Relaxed point defects in In2TeSe4 (I4/m)

Each is one defect in a periodic cell, named by the atoms that it adds and removes. Nearby atoms may have rearranged, and its site needn't be the most stable one. Unless it was free, the lattice is the bulk crystal's, which may come from another functional.

Sb in place of one Te atom (In16SbSe32Te7, charge +1), loosely relaxed in r2SCAN+rVV10:
56
Lattice="7.566 -7.566 6.9651 7.566 7.566 6.9651 -7.566 -7.566 6.9651" pbc="T T T"
Sb 0.003 0 0.898
Se 1.322 -2.369 3.448
Se 2.371 1.329 3.453
In -0.01 -3.786 5.202
In 3.782 -0.014 5.204
Se -2.441 -6.126 6.924
Se 1.443 -5.126 6.931
Se -1.424 -2.448 6.944
Se 6.129 -2.441 6.924
Se 5.127 1.446 6.923
Se 5.258 -6.247 6.996
Se 2.451 -1.423 6.953
Te 0.001 -0.001 6.972
Se 6.251 5.262 6.987
In -3.7 -7.552 8.698
In 3.714 -7.572 8.697
In 0.01 -3.797 8.675
In 7.552 -3.707 8.697
In 3.803 0.018 8.677
In 7.569 3.709 8.69
Se -2.324 -8.909 10.436
Se 5.199 -8.889 10.424
Se 2.328 -6.219 10.43
Se 6.245 -5.195 10.429
Te 3.771 -3.77 10.416
Se 1.374 -2.329 10.387
Se 8.911 -2.328 10.432
Se 2.335 1.371 10.394
Se 6.221 2.329 10.432
Te 3.771 3.77 10.418
Se 1.322 -9.96 10.469
Se -1.317 -5.164 10.475
Se 5.168 -1.317 10.475
Se 9.966 1.323 10.467
In -0.046 -11.413 12.177
In 3.78 -7.547 12.17
In 7.59 -3.78 12.176
In 0.068 -3.71 12.17
In 11.412 -0.052 12.177
In 3.711 0.053 12.177
Se 2.44 -9.004 13.893
Te 0 -7.562 13.897
Se 5.12 -6.138 13.914
Se 1.442 -5.121 13.891
Se 8.994 -5.119 13.924
Se 6.126 -2.438 13.895
Se 10.012 -1.438 13.898
Te 7.567 -0.001 13.872
Se 1.323 -12.818 13.967
Se 2.316 -1.32 13.967
In 3.773 -7.578 15.641
In 7.549 -3.77 15.646
Te 3.799 -11.33 17.386
Se 5.234 -8.931 17.365
Se 6.195 -5.23 17.367
Te 3.798 -3.793 17.391

Sb in place of one Te atom (In42SbSe84Te20, charge -1), relaxed in r2SCAN+rVV10:
147
Lattice="-15.132 0 6.9651 -7.566 -15.132 0 3.783 3.783 17.4127" pbc="T T T"
Sb 0.001 0.001 -0.002
In -7.536 -11.362 1.729
In -3.782 -7.567 1.743
Se -12.777 -13.794 3.49
Se -8.899 -12.789 3.474
Te -11.342 -11.356 3.496
Se -6.227 -9.912 3.496
Se -9.91 -8.896 3.483
Se -5.218 -6.233 3.485
Se -8.892 -5.218 3.482
Te -3.777 -3.771 3.49
Se -6.233 -2.336 3.483
Se -2.344 -1.33 3.468
In -15.135 -11.353 5.224
In -7.576 -11.353 5.218
In -11.35 -7.565 5.221
In -3.786 -7.564 5.225
In -7.556 -3.784 5.222
In -11.368 -0.035 5.243
In -3.777 -0.01 5.217
Se -17.577 -13.71 6.967
Se -10.012 -13.697 6.96
Se -13.7 -12.683 6.97
Se -6.133 -12.681 6.962
Se -21.22 -12.642 6.969
Se -16.576 -10.023 6.961
Se -9.001 -10.015 6.966
Se -12.679 -9.003 6.964
Se -5.116 -9.003 6.972
Te -15.134 -7.556 6.965
Te -7.567 -7.567 6.97
Se -17.578 -6.134 6.964
Se -10.014 -6.125 6.963
Se -2.451 -6.129 6.969
Se -13.71 -5.123 6.964
Se -6.127 -5.122 6.969
Se -8.991 -2.453 6.963
Se -1.43 -2.448 6.956
Se -12.639 -1.488 6.97
Se -5.104 -1.444 6.964
Te -7.573 -0.001 6.968
Te 0.001 0.001 6.963
In -15.144 -11.351 8.704
In -7.565 -11.347 8.706
In -11.357 -7.559 8.703
In -3.781 -7.567 8.711
In -15.167 -3.767 8.688
In -7.563 -3.783 8.708
In -11.367 -0.032 8.695
In -3.781 -0.003 8.7
Se -20.354 -13.799 10.441
Se -8.901 -12.785 10.443
Te -11.352 -11.347 10.443
Se -13.804 -9.915 10.447
Se -9.92 -8.898 10.442
Se -12.792 -6.234 10.448
Se -5.215 -6.231 10.45
Se -8.895 -5.22 10.449
Te -3.783 -3.784 10.446
Se -13.799 -2.342 10.433
Se -2.346 -1.333 10.446
Se -5.216 1.332 10.443
Se -16.464 -12.794 10.452
Te -18.923 -11.357 10.459
Se -6.237 -9.914 10.451
Se -17.481 -8.898 10.454
Se -16.47 -5.219 10.458
Te -11.361 -3.775 10.455
Se -6.231 -2.345 10.451
Se -9.916 -1.341 10.46
In -15.137 -11.352 12.19
In -7.566 -11.359 12.194
In -11.349 -7.562 12.188
In -3.794 -7.571 12.201
In -15.122 -3.779 12.177
In -7.567 -3.786 12.19
In -11.35 0.011 12.184
In -3.779 0.004 12.188
Se -13.7 -12.681 13.934
Se -16.569 -10.015 13.931
Se -8.998 -10.008 13.919
Se -12.684 -9.004 13.926
Se -5.117 -9.008 13.945
Te -15.133 -7.565 13.933
Te -7.555 -7.573 13.923
Se -10.021 -6.128 13.928
Se -2.444 -6.127 13.918
Se -13.7 -5.118 13.928
Se -6.124 -5.114 13.929
Se -8.996 -2.45 13.936
Se -1.435 -2.45 13.923
Se -12.679 -1.435 13.926
Se -5.112 -1.433 13.932
Te -7.564 -0.002 13.932
Te 0.007 0.009 13.92
Se -10.015 1.437 13.935
Se -2.452 1.446 13.925
Se 1.438 2.452 13.938
In -15.134 -11.346 15.677
In -7.546 -11.315 15.685
In -11.353 -7.565 15.669
In -3.747 -7.58 15.687
In -15.134 -3.782 15.666
In -7.559 -3.789 15.675
In -11.352 -0.001 15.672
In -3.772 0.004 15.674
Te -18.917 -11.35 17.416
Te -11.341 -11.347 17.41
Se -13.811 -9.904 17.413
Se -6.278 -9.854 17.407
Se -17.486 -8.9 17.421
Se -9.924 -8.894 17.415
Se -12.788 -6.225 17.409
Se -5.204 -6.225 17.413
Se -16.465 -5.22 17.408
Se -8.901 -5.223 17.415
Se -1.338 -5.214 17.414
Te -11.349 -3.782 17.409
Te -3.78 -3.79 17.412
Se -13.8 -2.345 17.406
Se -6.236 -2.345 17.414
Se -9.915 -1.332 17.412
Se -2.339 -1.323 17.416
Se -12.783 1.333 17.415
Se -5.215 1.336 17.409
Se 2.301 1.293 17.409
Se -8.903 2.349 17.418
Se -1.338 2.363 17.411
In -7.544 -11.313 19.133
In -15.139 -11.337 19.161
In -11.36 -7.564 19.156
In -15.13 -3.784 19.152
In -7.565 -3.782 19.156
In -11.341 0.005 19.16
In -3.779 0.006 19.155
Se -16.572 -10.017 20.911
Se -12.683 -9.011 20.896
Te -15.139 -7.577 20.886
Se -10.023 -6.13 20.895
Se -13.697 -5.114 20.892
Se -9.005 -2.45 20.895
Se -12.688 -1.435 20.883
Te -7.573 0.008 20.884
Se -10.017 1.441 20.904
Se -6.136 2.445 20.886
In -15.134 -3.782 22.634
In -11.38 0.016 22.65

Sb in place of one Te atom (In42SbSe84Te20, atomic moments summing to 0.5 μB), relaxed in r2SCAN+rVV10:
147
Lattice="-15.132 0 6.9651 -7.566 -15.132 0 3.783 3.783 17.4127" pbc="T T T"
Sb -0.007 -0.003 0.34
In -7.558 -11.317 1.736
In -3.783 -7.567 1.738
Se -12.8 -13.79 3.492
Se -8.893 -12.778 3.471
Te -11.353 -11.343 3.483
Se -6.226 -9.898 3.488
Se -9.913 -8.899 3.477
Se -5.22 -6.234 3.484
Se -8.899 -5.223 3.482
Te -3.792 -3.784 3.483
Se -6.239 -2.343 3.479
Se -2.358 -1.327 3.469
In -15.133 -11.351 5.22
In -7.561 -11.348 5.22
In -11.35 -7.567 5.221
In -3.783 -7.567 5.227
In -7.562 -3.787 5.224
In -11.372 0 5.235
In -3.783 0.005 5.22
Se -17.579 -13.687 6.956
Se -10.015 -13.69 6.962
Se -21.249 -12.668 6.979
Se -13.692 -12.681 6.96
Se -6.128 -12.683 6.962
Se -16.573 -10.02 6.961
Se -9 -10.019 6.964
Se -12.678 -9.012 6.959
Se -5.114 -9.009 6.968
Te -15.133 -7.572 6.968
Te -7.566 -7.567 6.969
Se -17.58 -6.131 6.961
Se -10.018 -6.128 6.964
Se -2.452 -6.128 6.971
Se -13.692 -5.124 6.957
Se -6.125 -5.119 6.966
Se -8.997 -2.451 6.962
Se -1.437 -2.451 6.961
Se -12.665 -1.457 6.98
Se -5.109 -1.438 6.962
Te -7.564 0.001 6.965
Te 0.001 -0.001 6.978
In -7.566 -11.353 8.707
In -15.13 -11.348 8.701
In -11.349 -7.571 8.703
In -3.784 -7.569 8.711
In -15.145 -3.82 8.702
In -7.564 -3.782 8.705
In -11.316 -0.01 8.7
In -3.778 0 8.705
Se -20.341 -13.806 10.436
Se -16.46 -12.789 10.443
Te -11.349 -11.35 10.448
Se -13.801 -9.91 10.448
Se -6.236 -9.91 10.449
Se -17.48 -8.9 10.448
Se -9.91 -8.901 10.448
Se -12.786 -6.238 10.445
Se -8.898 -5.224 10.445
Te -3.782 -3.785 10.448
Se -13.808 -2.355 10.434
Se -2.344 -1.334 10.448
Se -5.218 1.331 10.447
Se -8.897 -12.791 10.451
Te -18.909 -11.35 10.453
Se -5.221 -6.234 10.453
Se -16.475 -5.237 10.457
Te -11.35 -3.79 10.453
Se -6.233 -2.345 10.45
Se -9.9 -1.344 10.452
In -15.132 -11.352 12.189
In -7.569 -11.348 12.192
In -11.349 -7.569 12.189
In -3.783 -7.567 12.194
In -15.135 -3.786 12.185
In -7.567 -3.785 12.189
In -11.346 -0.006 12.184
In -3.781 0 12.188
Se -13.695 -12.682 13.931
Se -16.571 -10.019 13.93
Se -8.998 -10.022 13.944
Se -12.681 -9.009 13.929
Se -5.116 -9.013 13.931
Te -15.133 -7.569 13.933
Te -7.567 -7.571 13.933
Se -10.017 -6.13 13.932
Se -2.457 -6.132 13.942
Se -13.699 -5.115 13.93
Se -6.129 -5.119 13.928
Se -9.003 -2.451 13.932
Se -1.437 -2.45 13.929
Se -12.679 -1.442 13.927
Se -5.113 -1.443 13.928
Te -7.564 -0.002 13.935
Te 0.003 -0.005 13.929
Se -10.019 1.434 13.929
Se -2.45 1.44 13.929
Se 1.439 2.448 13.93
In -7.551 -11.353 15.682
In -15.135 -11.35 15.673
In -11.354 -7.567 15.671
In -3.784 -7.585 15.682
In -15.133 -3.779 15.672
In -7.565 -3.786 15.671
In -11.35 -0.003 15.672
In -3.783 -0.001 15.67
Te -18.916 -11.351 17.421
Te -11.357 -11.349 17.415
Se -13.807 -9.907 17.414
Se -6.254 -9.896 17.427
Se -17.478 -8.9 17.416
Se -9.919 -8.9 17.411
Se -12.79 -6.229 17.412
Se -5.226 -6.227 17.405
Se -16.462 -5.224 17.413
Se -8.898 -5.223 17.414
Se -1.335 -5.219 17.408
Te -11.349 -3.782 17.408
Te -3.783 -3.78 17.414
Se -13.801 -2.34 17.415
Se -6.236 -2.339 17.407
Se -9.911 -1.333 17.416
Se -2.345 -1.33 17.412
Se -12.788 1.332 17.413
Se -5.226 1.331 17.409
Se 2.328 1.313 17.427
Se -8.9 2.34 17.413
Se -1.342 2.338 17.406
In -15.133 -11.353 19.155
In -7.604 -11.339 19.15
In -11.353 -7.564 19.152
In -15.131 -3.784 19.153
In -7.565 -3.778 19.151
In -11.353 -0.002 19.156
In -3.788 0.001 19.151
Se -16.573 -10.015 20.893
Se -12.684 -9.006 20.891
Te -15.134 -7.564 20.895
Se -10.019 -6.124 20.893
Se -13.693 -5.118 20.893
Se -9.003 -2.448 20.893
Se -12.676 -1.436 20.907
Te -7.562 0.003 20.898
Se -10.018 1.443 20.893
Se -6.137 2.456 20.906
In -15.131 -3.783 22.634
In -11.348 0.019 22.646

Sn in place of one Te atom (In42Se84SnTe20), relaxed in r2SCAN+rVV10:
147
Lattice="-15.132 0 6.9651 -7.566 -15.132 0 3.783 3.783 17.4127" pbc="T T T"
Sn -0.002 -0.004 1.053
In -7.546 -11.294 1.732
In -3.783 -7.565 1.738
Se -12.81 -13.781 3.494
Se -8.892 -12.76 3.47
Te -11.364 -11.33 3.468
Se -6.219 -9.886 3.491
Se -9.921 -8.896 3.477
Se -5.22 -6.234 3.486
Se -8.9 -5.222 3.483
Te -3.803 -3.795 3.472
Se -6.237 -2.35 3.478
Se -2.375 -1.328 3.468
In -15.14 -11.353 5.22
In -7.547 -11.345 5.221
In -11.352 -7.559 5.221
In -3.783 -7.565 5.234
In -7.568 -3.784 5.224
In -3.785 0.02 5.22
Se -17.57 -13.688 6.952
Se -10.012 -13.69 6.966
Se -21.315 -12.752 7.006
Se -13.695 -12.68 6.958
Se -6.128 -12.684 6.97
Se -16.571 -10.017 6.963
Se -8.992 -10.018 6.961
Se -12.678 -9.007 6.958
Se -5.115 -9.006 6.972
Te -15.131 -7.567 6.953
Te -7.566 -7.565 6.967
Se -17.577 -6.132 6.964
Se -10.014 -6.13 6.967
Se -2.451 -6.131 6.975
Se -13.693 -5.127 6.953
Se -6.131 -5.115 6.966
Se -9.001 -2.446 6.964
Se -1.438 -2.448 6.967
Se -12.745 -1.386 7.004
Se -5.107 -1.432 6.957
Te -7.566 0.004 6.952
Te 0.002 0 6.957
In -7.566 -11.351 8.712
In -15.127 -11.344 8.701
In -11.347 -7.576 8.703
In -3.785 -7.57 8.717
In -15.154 -3.842 8.698
In -7.565 -3.774 8.705
In -11.29 -0.019 8.697
In -3.779 0 8.705
Se -20.321 -13.806 10.436
Se -16.462 -12.779 10.444
Te -18.898 -11.335 10.44
Se -13.798 -9.908 10.447
Se -12.776 -6.235 10.446
Se -8.898 -5.219 10.447
Te -11.337 -3.798 10.439
Se -13.809 -2.372 10.435
Se -6.231 -2.342 10.448
Se -2.346 -1.333 10.449
Se -5.218 1.334 10.446
Se -8.901 -12.788 10.454
Te -11.349 -11.351 10.451
Se -6.235 -9.912 10.453
Se -17.48 -8.897 10.451
Se -9.91 -8.903 10.451
Se -5.22 -6.23 10.454
Se -16.482 -5.247 10.458
Te -3.783 -3.783 10.454
Se -9.888 -1.348 10.458
In -15.127 -11.349 12.191
In -7.573 -11.345 12.196
In -11.346 -7.571 12.192
In -3.781 -7.559 12.198
In -15.152 -3.79 12.186
In -7.56 -3.782 12.191
In -11.342 -0.018 12.189
In -3.78 0.004 12.189
Se -13.699 -12.683 13.936
Se -16.567 -10.017 13.931
Se -12.683 -9.007 13.931
Se -5.126 -9.011 13.919
Te -15.133 -7.57 13.932
Te -7.567 -7.573 13.937
Se -10.018 -6.131 13.932
Se -13.706 -5.115 13.927
Se -6.126 -5.119 13.928
Se -9 -2.452 13.93
Se -1.436 -2.451 13.932
Se -12.681 -1.441 13.935
Se -5.112 -1.436 13.929
Te -7.562 -0.002 13.933
Te 0.005 -0.002 13.937
Se -10.017 1.43 13.927
Se -2.449 1.442 13.927
Se 1.441 2.437 13.915
Se -8.973 -10.03 13.974
Se -2.463 -6.154 13.97
In -7.499 -11.364 15.702
In -15.134 -11.347 15.678
In -11.351 -7.57 15.672
In -3.791 -7.632 15.7
In -15.133 -3.779 15.675
In -7.562 -3.788 15.67
In -11.348 -0.001 15.676
In -3.778 0.003 15.67
Te -18.916 -11.35 17.417
Te -11.35 -11.348 17.406
Se -13.803 -9.906 17.416
Se -17.481 -8.901 17.422
Se -9.914 -8.9 17.414
Se -12.787 -6.231 17.409
Se -5.221 -6.223 17.399
Se -16.464 -5.22 17.419
Se -8.899 -5.219 17.414
Se -1.336 -5.216 17.412
Te -11.348 -3.782 17.417
Te -3.783 -3.782 17.404
Se -13.799 -2.342 17.418
Se -6.233 -2.34 17.403
Se -9.913 -1.336 17.418
Se -2.347 -1.329 17.415
Se -12.786 1.333 17.417
Se -5.222 1.336 17.407
Se -8.901 2.345 17.418
Se -1.345 2.341 17.403
Se -6.169 -9.964 17.453
Se 2.399 1.399 17.451
In -7.626 -11.327 19.146
In -11.355 -7.568 19.149
In -7.567 -3.771 19.148
In -3.793 0 19.149
In -15.126 -11.353 19.157
In -15.129 -3.783 19.158
In -11.354 -0.006 19.159
Se -16.572 -10.002 20.878
Se -12.684 -9.007 20.889
Te -15.135 -7.564 20.897
Se -10.02 -6.128 20.892
Se -13.693 -5.116 20.898
Se -9.004 -2.444 20.89
Se -12.667 -1.41 20.936
Te -7.563 0.009 20.897
Se -10.006 1.446 20.879
Se -6.157 2.466 20.935
In -15.131 -3.782 22.636
In -15.198 -11.334 22.664
In -11.335 0.066 22.663

As in place of one Te atom (AsIn42Se84Te20, charge -1), relaxed in r2SCAN+rVV10:
147
Lattice="-15.132 0 6.9651 -7.566 -15.132 0 3.783 3.783 17.4127" pbc="T T T"
In -11.286 -15.103 1.721
In -7.541 -11.406 1.724
In -3.782 -7.566 1.741
Se -12.763 -13.801 3.472
Se -8.906 -12.796 3.494
Te -11.341 -11.358 3.494
Se -6.235 -9.93 3.475
Se -9.909 -8.896 3.484
Se -5.22 -6.234 3.481
Se -8.892 -5.216 3.485
Te -3.776 -3.771 3.488
Se -6.234 -2.334 3.483
Se -2.34 -1.34 3.493
In -15.141 -11.346 5.221
In -7.572 -11.35 5.22
In -11.35 -7.563 5.221
In -3.784 -7.564 5.219
In -7.564 -3.775 5.222
In -3.787 -0.009 5.222
As -22.69 -15.125 6.968
Se -17.592 -13.714 6.962
Se -10.015 -13.7 6.963
Se -21.307 -12.778 6.966
Se -13.711 -12.684 6.964
Se -6.133 -12.683 6.965
Se -16.577 -10.013 6.958
Se -9.002 -10.012 6.966
Se -12.687 -8.991 6.965
Se -5.117 -9 6.965
Te -7.568 -7.563 6.97
Te -15.137 -7.534 6.963
Se -17.588 -6.12 6.963
Se -10.015 -6.124 6.963
Se -2.448 -6.13 6.963
Se -13.721 -5.104 6.965
Se -6.135 -5.113 6.968
Se -9.013 -2.451 6.962
Se -1.43 -2.449 6.962
Se -12.775 -1.388 6.967
Se -5.116 -1.443 6.966
Te -7.594 0.004 6.965
Te 0 0 6.967
In -15.149 -11.345 8.7
In -7.567 -11.348 8.705
In -11.357 -7.555 8.705
In -3.782 -7.567 8.706
In -7.574 -3.776 8.706
In -15.16 -3.721 8.686
In -11.402 -0.021 8.688
In -3.786 -0.007 8.701
Se -16.463 -12.794 10.446
Se -8.902 -12.784 10.445
Te -11.353 -11.346 10.443
Se -13.805 -9.915 10.446
Se -6.236 -9.913 10.448
Se -17.477 -8.896 10.448
Se -9.921 -8.897 10.444
Se -5.216 -6.23 10.445
Se -16.462 -5.2 10.438
Se -8.896 -5.221 10.446
Te -3.784 -3.783 10.443
Se -6.235 -2.344 10.448
Se -9.931 -1.332 10.439
Se -2.348 -1.334 10.446
Se -5.215 1.333 10.445
Se -20.357 -13.788 10.457
Te -18.923 -11.357 10.454
Se -12.793 -6.232 10.451
Te -11.361 -3.773 10.453
Se -13.79 -2.336 10.455
In -15.138 -11.355 12.187
In -7.567 -11.354 12.192
In -11.348 -7.558 12.189
In -3.788 -7.566 12.194
In -15.126 -3.782 12.182
In -7.566 -3.79 12.187
In -11.347 0.007 12.185
In -3.776 0.007 12.19
Se -13.699 -12.681 13.932
Se -16.565 -10.014 13.93
Se -8.981 -10.016 13.939
Se -12.679 -9.003 13.928
Se -5.124 -9.013 13.921
Te -15.129 -7.564 13.932
Te -7.553 -7.574 13.924
Se -10.018 -6.127 13.931
Se -2.45 -6.146 13.936
Se -13.697 -5.117 13.931
Se -6.121 -5.115 13.926
Se -8.993 -2.451 13.933
Se -1.436 -2.452 13.929
Se -12.678 -1.434 13.929
Se -5.109 -1.432 13.931
Te -7.561 -0.002 13.935
Te 0.009 0.009 13.922
Se -10.012 1.436 13.933
Se -2.451 1.447 13.93
Se 1.444 2.441 13.92
In -15.127 -11.341 15.676
In -7.507 -11.325 15.69
In -11.34 -7.572 15.671
In -3.754 -7.624 15.688
In -15.131 -3.78 15.67
In -7.557 -3.792 15.672
In -11.347 -0.001 15.672
In -3.765 -0.002 15.677
Te -11.318 -11.352 17.413
Te -18.914 -11.347 17.41
Se -13.797 -9.904 17.41
Se -6.147 -9.945 17.408
Se -17.483 -8.899 17.415
Se -9.901 -8.896 17.415
Se -12.779 -6.234 17.409
Se -5.192 -6.243 17.411
Se -16.465 -5.216 17.413
Se -8.899 -5.223 17.414
Se -1.327 -5.228 17.413
Te -11.346 -3.785 17.407
Te -3.777 -3.811 17.413
Se -6.227 -2.356 17.412
Se -13.797 -2.347 17.412
Se -9.912 -1.336 17.412
Se -2.336 -1.333 17.419
Se -12.78 1.335 17.412
Se -5.203 1.337 17.412
Se 2.39 1.429 17.41
Se -8.899 2.353 17.414
Se -1.319 2.369 17.415
In -15.126 -11.338 19.154
In -11.349 -7.572 19.155
In -15.129 -3.783 19.158
In -7.564 -3.783 19.156
In -11.342 0.002 19.157
In -3.773 0 19.157
Se -16.571 -10.005 20.883
Se -12.679 -9.013 20.894
Te -15.136 -7.575 20.888
Se -10.021 -6.131 20.892
Se -13.693 -5.112 20.895
Se -9.005 -2.451 20.893
Se -12.679 -1.417 20.903
Te -7.573 0.01 20.883
Se -10.007 1.447 20.883
Se -6.149 2.453 20.903
In -15.132 -3.783 22.635
In -11.374 0.062 22.654
In -7.622 3.76 22.654

As in place of one Te atom (AsIn42Se84Te20, charge +1), relaxed in r2SCAN+rVV10:
147
Lattice="-15.132 0 6.9651 -7.566 -15.132 0 3.783 3.783 17.4127" pbc="T T T"
As 0.004 -0.001 0.769
In -7.591 -11.35 1.746
In -3.783 -7.564 1.738
In -3.78 -0.03 1.747
Se -12.775 -13.801 3.456
Se -8.895 -12.8 3.495
Te -11.348 -11.338 3.461
Se -6.239 -9.917 3.457
Se -9.917 -8.899 3.477
Se -5.217 -6.226 3.481
Se -8.903 -5.224 3.487
Te -3.795 -3.786 3.466
Se -6.239 -2.347 3.48
Se -2.34 -1.335 3.501
In -15.129 -11.343 5.216
In -7.552 -11.349 5.226
In -11.347 -7.565 5.223
In -3.783 -7.565 5.226
In -7.576 -3.78 5.226
In -3.784 0.018 5.227
Se -17.601 -13.678 6.955
Se -10.014 -13.691 6.969
Se -21.433 -12.93 6.989
Se -13.696 -12.681 6.953
Se -6.128 -12.685 6.969
Se -16.553 -9.997 6.96
Se -8.997 -10.014 6.958
Se -12.683 -9.003 6.962
Se -5.118 -9.003 6.96
Te -15.128 -7.563 6.955
Te -7.566 -7.564 6.959
Se -17.581 -6.122 6.965
Se -10.017 -6.13 6.965
Se -2.448 -6.129 6.962
Se -13.689 -5.094 6.963
Se -6.14 -5.105 6.967
Se -9.021 -2.438 6.96
Se -1.44 -2.447 6.97
Se -5.132 -1.424 6.959
Se -12.925 -1.258 6.985
Te -7.567 0.004 6.951
Te 0.003 -0.002 6.963
In -7.571 -11.353 8.708
In -15.12 -11.341 8.701
In -11.343 -7.575 8.706
In -3.784 -7.568 8.704
In -15.109 -3.78 8.711
In -7.581 -3.773 8.703
In -11.343 0.032 8.708
In -3.782 0 8.708
Se -16.465 -12.778 10.436
Te -18.903 -11.343 10.423
Se -13.798 -9.906 10.446
Se -6.234 -9.913 10.444
Se -17.481 -8.902 10.444
Se -12.779 -6.231 10.444
Se -5.223 -6.233 10.444
Se -16.464 -5.21 10.425
Se -8.913 -5.216 10.445
Te -11.348 -3.792 10.425
Se -6.239 -2.344 10.442
Se -9.92 -1.328 10.422
Se -2.35 -1.337 10.448
Se -5.219 1.335 10.446
Se -20.356 -13.795 10.457
Se -8.904 -12.79 10.451
Te -11.351 -11.35 10.452
Se -9.91 -8.902 10.455
Te -3.788 -3.783 10.451
Se -13.804 -2.331 10.458
In -15.128 -11.349 12.187
In -7.576 -11.343 12.183
In -11.348 -7.566 12.191
In -3.777 -7.556 12.182
In -15.143 -3.781 12.193
In -7.566 -3.782 12.186
In -11.347 -0.011 12.191
In -3.784 0 12.188
Se -13.695 -12.685 13.929
Se -16.564 -10.015 13.928
Se -12.677 -9.007 13.931
Se -5.13 -9.027 13.889
Te -15.129 -7.566 13.926
Te -7.571 -7.567 13.939
Se -10.01 -6.129 13.932
Se -13.7 -5.113 13.929
Se -6.133 -5.123 13.924
Se -1.437 -2.453 13.937
Se -9.003 -2.45 13.924
Se -12.681 -1.441 13.933
Se -5.115 -1.441 13.929
Te -7.563 -0.001 13.925
Te -0.002 -0.008 13.942
Se -10.013 1.435 13.922
Se -2.445 1.432 13.933
Se 1.455 2.426 13.888
Se -8.964 -10.042 13.989
Se -2.466 -6.167 13.984
In -7.501 -11.421 15.672
In -15.128 -11.346 15.667
In -11.337 -7.575 15.671
In -3.842 -7.634 15.669
In -15.133 -3.781 15.676
In -7.566 -3.783 15.665
In -11.341 -0.001 15.669
In -3.788 -0.005 15.671
Te -11.341 -11.35 17.411
Te -18.915 -11.348 17.407
Se -5.985 -10.089 17.435
Se -13.774 -9.919 17.41
Se -17.477 -8.899 17.41
Se -9.89 -8.908 17.413
Se -5.222 -6.254 17.405
Se -12.773 -6.242 17.41
Se -16.467 -5.22 17.421
Se -8.894 -5.219 17.411
Se -1.329 -5.226 17.413
Te -11.346 -3.785 17.419
Te -3.783 -3.784 17.406
Se -13.795 -2.347 17.421
Se -6.226 -2.345 17.403
Se -9.909 -1.339 17.414
Se -2.359 -1.35 17.416
Se -12.781 1.333 17.409
Se -5.215 1.336 17.416
Se 2.523 1.583 17.433
Se -8.894 2.346 17.408
Se -1.309 2.329 17.413
In -15.117 -11.36 19.145
In -11.333 -7.568 19.147
In -7.564 -3.775 19.147
In -11.354 -0.01 19.148
In -15.131 -3.783 19.157
In -3.79 -0.006 19.156
Se -16.581 -9.992 20.844
Se -12.675 -9 20.888
Te -15.123 -7.558 20.897
Se -10.001 -6.128 20.89
Se -13.689 -5.115 20.9
Se -8.996 -2.442 20.892
Te -7.558 0.001 20.901
Se -9.996 1.46 20.852
Se -12.656 -1.403 20.951
Se -6.163 2.475 20.951
In -15.196 -11.277 22.632
In -15.129 -3.783 22.638
In -11.282 0.066 22.634
